Crystal record: Sc3FeO (Pm-3m)

Sc3FeO was modelled from Sc3AlO (Pm-3m; itself a constructed crystal) by replacing Al by Fe.

How was it computed?
r2SCAN: meta-GGA DFT (our DFT code), gave the structure
PBEsol: plane-wave DFT (our DFT code), relaxed for itself
LDA+SOC: plane-wave DFT (VASP), at the r2SCAN geometry

Computing times, on virtual CPUs of a shared Intel Xeon server
Method | k-points | One run
r2SCAN (our DFT code) | 9×9×9 | 2 min on 1 CPU
PBEsol (our DFT code) | 9×9×9 | 66 s on 1 CPU
LDA+SOC (VASP) | 9×9×9 | not given
r2SCAN+rVV10 (our DFT code) | 9×9×9 | 85 s on 1 CPU
HSE06 (VASP) | 5×5×5 | not given
PBEsol+DMFT (w2dynamics) | 12×12×12 | not given
One run is the wall time to compute the 5-atom cell from scratch, at fixed geometry with those k-points, plus any analysis of its bands, orbitals and charges, which differs between methods. DMFT's k-points and times are for primitive cells, which can have fewer atoms, and one run covers its bands and all the iterations of its loop.

r2SCAN tends to overstate a metal's moments. The spins were started parallel, and another order may lie lower. The k-mesh alone can make changes of about 3% in the density of states, so its trend here is hardly resolved.

Where are the atoms?
data_Sc3FeO
_symmetry_space_group_name_H-M 'Pm-3m'
_symmetry_Int_Tables_number 221
_cell_length_a 4.352
_cell_length_b 4.352
_cell_length_c 4.352
_cell_angle_alpha 90
_cell_angle_beta 90
_cell_angle_gamma 90
loop_
_atom_site_label
_atom_site_fract_x
_atom_site_fract_y
_atom_site_fract_z
O1 0.5 0.5 0.5
Fe1 0 0 0
Sc1 0 0.5 0.5

What does the calculation predict?
Method | Formation energy (eV/atom) | Spin moment per atom (μB) | Volume per atom (Å³) | Bulk modulus (GPa)
r2SCAN | −1.272 | 0.23 | 16.48 | n/a
PBEsol | −1.192 | 0.23 | 15.67 | 107
LDA+SOC | n/a | 0.25 | n/a | n/a

It has no band gap in r2SCAN, and the states at the Fermi level are mainly Sc d and Fe d. The hybrid HSE06 in our DFT code has no result, as its electronic state failed the program's own checks. Dynamical mean-field theory (PBEsol+DMFT in w2dynamics; U = 7.2 eV and J = 0.82 eV on Fe d; a static U of 8 eV on O p) describes the paramagnet at 600 K. Such results depend on U and J, and some true Mott insulators stay metals. The paramagnet is a metal whose quasiparticles are damped, so its mass enhancement is rough. It has a mass enhancement of 3.4 and unscreened d moments of up to 1.8 μB.

What is known of its stability?
At 0 K, r2SCAN finds no imaginary vibration at the zone centre, though the machine-learned potential PET-OMat-S finds it unstable, with imaginary vibration in a supercell of 40 atoms (down to 54i cm⁻¹).